Relaxed point defects in Ba2ZrO4 (I4/mmm)

Each is one defect in a periodic cell, named by the atoms that it adds and removes. Nearby atoms may have rearranged, and its site needn't be the most stable one. Unless it was free, the lattice is the bulk crystal's, which may come from another functional.

Ca in place of one Zr atom (Ba18CaO36Zr8, charge -2), loosely relaxed in r2SCAN:
63
Lattice="-6.2947 -6.2947 -6.7371 -6.2947 6.2947 -6.7371 6.2947 -6.2947 -6.7371" pbc="T T T"
O -6.294 -6.269 -17.869
O -8.407 -4.176 -15.585
O -4.177 -4.177 -15.586
Ba -2.088 -6.3 -15.445
Ba -6.294 -2.103 -15.447
Ba -10.542 -2.045 -15.431
Ba -2.05 -2.046 -15.431
O -0.002 -10.382 -13.474
O -2.103 -8.372 -13.471
Zr 0 -8.39 -13.47
O -4.182 -6.297 -13.475
O 0.001 -6.3 -13.463
O -6.294 -4.193 -13.468
Zr -4.187 -4.191 -13.473
O -2.103 -4.228 -13.47
Zr 0 -4.209 -13.469
O 0 -2.215 -13.471
O -8.369 -2.107 -13.465
O -4.22 -2.107 -13.465
O -10.377 -0.011 -13.463
Zr -8.385 -0.004 -13.467
Zr -4.203 -0.005 -13.467
O -2.212 -0.013 -13.468
Ca 0 -0.005 -13.466
Ba -2.098 -6.294 -11.496
Ba -6.296 -2.095 -11.489
Ba -2.04 -2.056 -11.509
O -4.194 -8.389 -11.356
O -4.182 -4.183 -11.356
O -0.001 -8.357 -11.337
O -0.001 -4.237 -11.332
O -8.34 -0.001 -11.336
O -4.247 -0.002 -11.337
O -6.287 -6.272 -9.067
O -2.055 -6.299 -8.867
O 2.055 -6.298 -8.867
O -6.292 -2.051 -8.866
O -6.296 2.051 -8.863
O -2.092 -2.097 -8.849
O 2.095 -2.1 -8.849
Ba -4.26 -4.27 -8.697
Ba 4.259 -4.269 -8.696
Ba 0 -4.204 -8.708
Ba -4.206 -0.004 -8.708
Ba -0.001 -0.012 -8.646
O 0.001 -6.295 -6.745
O -2.085 -4.193 -6.728
O 2.087 -4.194 -6.729
O -4.19 -2.079 -6.734
Zr -2.109 -2.115 -6.733
O 0.001 -2.123 -6.73
Zr 2.11 -2.115 -6.733
O -2.114 -0.002 -6.738
O -4.191 2.067 -6.732
Zr -2.109 2.104 -6.736
Ba -4.263 -4.26 -4.767
Ba 4.264 -4.264 -4.766
Ba 0.002 -4.21 -4.751
Ba -4.196 -0.002 -4.758
Ba 0 -0.012 -4.817
Ba -4.252 4.238 -4.772
O -2.097 -2.092 -4.618
O -2.112 2.11 -4.618

Ca in place of one Zr atom (Ba18CaO36Zr8), loosely relaxed in r2SCAN:
63
Lattice="-6.2947 -6.2947 -6.7371 -6.2947 6.2947 -6.7371 6.2947 -6.2947 -6.7371" pbc="T T T"
O -6.295 -6.198 -17.93
O -8.447 -4.135 -15.573
O -4.141 -4.135 -15.573
Ba -2.12 -6.302 -15.454
Ba -6.294 -2.118 -15.47
Ba -10.392 -2.158 -15.399
Ba -2.199 -2.158 -15.399
O -2.1 -8.49 -13.482
O -2.099 -4.263 -13.46
O -4.194 -6.311 -13.443
O -6.294 -4.283 -13.435
Zr -4.191 -4.214 -13.45
O -8.366 -2.136 -13.447
O -4.223 -2.136 -13.446
O -6.294 -0.076 -13.388
Zr -8.375 -0.024 -13.433
Zr -4.214 -0.024 -13.433
Ca 0 -0.041 -13.425
O 0 -6.381 -13.288
O 0 -8.809 -11.492
Ba -2.099 -6.325 -11.497
Ba -2.034 -2.055 -11.517
Ba -6.294 -6.226 -11.435
O -4.145 -4.248 -11.356
O 0 -4.108 -11.357
Ba -6.294 -2.137 -11.449
O -4.206 -8.303 -11.295
O -8.434 -0.047 -11.333
O -4.154 -0.047 -11.333
O -1.953 -6.302 -8.863
O 1.954 -6.302 -8.863
O -6.294 -1.758 -8.876
O -6.294 -5.137 -8.757
O -2.022 -2.096 -8.809
O 2.023 -2.098 -8.809
O -6.297 1.874 -8.843
Ba -3.887 -4.158 -8.745
Ba -0.001 -4.208 -8.689
Ba 3.888 -4.16 -8.745
Ba -4.175 -0.005 -8.717
Ba 0 -0.045 -8.658
O -6.294 -4.247 -7.528
O -4.084 -6.321 -6.869
O 4.084 -6.321 -6.869
O -6.294 4.075 -6.95
Zr -6.294 -2.079 -6.841
O -2.017 -4.201 -6.656
O 2.018 -4.201 -6.656
O -4.194 -2.195 -6.746
Zr -2.077 -2.102 -6.67
Zr 2.078 -2.102 -6.67
O -2.1 -0.016 -6.706
O -4.195 2.032 -6.723
Zr -6.294 2.077 -6.745
Zr -2.103 2.081 -6.713
O 0.001 -2.071 -6.626
Ba -4.193 -0.031 -4.759
Ba -4.258 4.239 -4.78
Ba -4.229 -4.291 -4.742
Ba 4.23 -4.291 -4.741
Ba 0.002 -4.226 -4.716
O -2.086 -2.01 -4.558
O -2.149 2.047 -4.619

Ca in place of one Zr atom (Ba18CaO36Zr8, charge -1, atomic moments summing to 0.9 μB), relaxed in r2SCAN:
63
Lattice="-6.2947 -6.2947 -6.7371 -6.2947 6.2947 -6.7371 6.2947 -6.2947 -6.7371" pbc="T T T"
O -6.296 -6.29 -17.897
O -8.39 -4.193 -15.586
O -4.195 -4.193 -15.586
Ba -2.095 -6.297 -15.455
Ba -6.293 -2.099 -15.457
Ba -2.072 -2.073 -15.431
O -2.107 -8.366 -13.47
Zr 0.002 -8.384 -13.469
O -4.199 -6.295 -13.471
O 0.001 -6.294 -13.462
Zr -8.398 -4.19 -13.471
O -6.293 -4.211 -13.47
Zr -4.188 -4.19 -13.47
O -2.107 -4.224 -13.47
Zr 0.002 -4.208 -13.47
O -8.37 -2.109 -13.47
O -4.217 -2.109 -13.467
Zr -8.38 -0.001 -13.47
O -6.293 -0.001 -13.471
Zr -4.206 -0.002 -13.469
O -2.201 -0.001 -13.47
Ca 0.002 -0.001 -13.469
Ba -2.096 -6.296 -11.486
Ba -6.293 -2.1 -11.482
Ba -2.069 -2.076 -11.509
O -8.391 -4.192 -11.354
O -4.198 -4.198 -11.354
O 0.003 -8.367 -11.343
O -0.001 -4.216 -11.342
O -8.36 0.001 -11.344
O -4.227 0.005 -11.343
O -6.292 -6.287 -9.045
O -2.065 -6.294 -8.86
O 2.071 -6.296 -8.86
O -6.291 -2.059 -8.86
O -6.293 2.061 -8.86
O -2.086 -2.097 -8.849
O 2.092 -2.098 -8.85
Ba -4.22 -4.225 -8.695
Ba 0.001 -4.198 -8.719
Ba 4.224 -4.227 -8.694
Ba -4.197 -0.002 -8.717
Ba 0.003 -0.004 -8.659
Ba -4.22 4.221 -8.694
O -4.09 -6.294 -6.735
O -2.075 -4.186 -6.732
O 2.079 -4.187 -6.734
O -6.293 -4.093 -6.738
O -4.184 -2.071 -6.733
Zr -2.103 -2.108 -6.733
O 0.002 -2.085 -6.733
Zr 2.107 -2.108 -6.734
O -2.092 0 -6.734
O -4.185 2.07 -6.732
O -6.292 4.092 -6.739
Ba -4.221 -4.226 -4.771
Ba 4.224 -4.226 -4.771
Ba 0.002 -0.003 -4.808
Ba -4.22 4.22 -4.772
Ba 0.003 -4.198 -4.746
Ba -4.193 -0.002 -4.749
O -2.091 -2.094 -4.617
O 2.092 -2.094 -4.618

Ca in place of one Zr atom (Ba18CaO36Zr8, charge +1, atomic moments summing to 0.9 μB), relaxed in r2SCAN:
63
Lattice="-6.2947 -6.2947 -6.7371 -6.2947 6.2947 -6.7371 6.2947 -6.2947 -6.7371" pbc="T T T"
O -4.249 -4.251 -15.551
Ba -2.112 -6.327 -15.472
Ba -6.324 -2.118 -15.467
Ba -6.261 -6.266 -15.419
Ba -2.082 -2.09 -15.428
O -2.014 -8.657 -13.474
Zr -4.143 -8.429 -13.474
O -0.067 -6.418 -13.473
O -4.094 -6.33 -13.473
Zr -0.005 -4.254 -13.474
Zr -4.186 -4.193 -13.474
O -2.106 -4.214 -13.474
Zr -8.425 -4.15 -13.474
O -6.322 -4.111 -13.474
O -4.202 -2.112 -13.474
O -8.63 -2.022 -13.474
O -6.418 -0.065 -13.473
Ca -0.107 -0.119 -13.473
Zr -4.249 -0.012 -13.474
Ba -6.261 -6.267 -11.529
Ba -2.111 -6.327 -11.475
Ba -6.322 -2.119 -11.48
Ba -2.08 -2.09 -11.519
O 0.011 -8.595 -11.394
O -0.04 -4.326 -11.357
O -4.248 -4.248 -11.396
O -8.63 0.009 -11.403
O -4.327 -0.043 -11.359
O -0.135 -0.141 -11.192
O 1.965 -6.339 -8.852
Ba -4.021 -4.011 -8.866
O -2.052 -2.06 -8.859
O -6.336 1.966 -8.854
O -2.335 -6.285 -8.806
Ba 4.185 -4.246 -8.751
O -6.284 -2.301 -8.815
O 2.153 -2.16 -8.845
O -2.155 2.15 -8.846
Ba -4.237 4.175 -8.756
Ba 0.039 -4.15 -8.73
Ba -4.151 0.03 -8.732
Zr -2.097 -6.203 -6.736
O 4.045 -6.195 -6.738
O -4.412 -5.45 -6.736
O -5.511 -4.391 -6.737
O 1.967 -4.216 -6.737
O -1.931 -4.127 -6.735
Zr -6.203 -2.097 -6.736
Zr -2.03 -2.036 -6.737
O 0.064 -2.011 -6.737
O -4.123 -1.943 -6.736
O -2.004 0.056 -6.738
O -4.211 1.952 -6.738
O -6.196 4.037 -6.738
Ba 0.04 -4.151 -4.743
Ba 4.186 -4.248 -4.723
Ba -4.149 0.031 -4.741
Ba -4.237 4.176 -4.717
Ba -4.021 -4.012 -4.607
O 2.154 -2.159 -4.628
O -2.052 -2.056 -4.614
O -2.154 2.15 -4.628
O -0.132 -0.145 -2.282
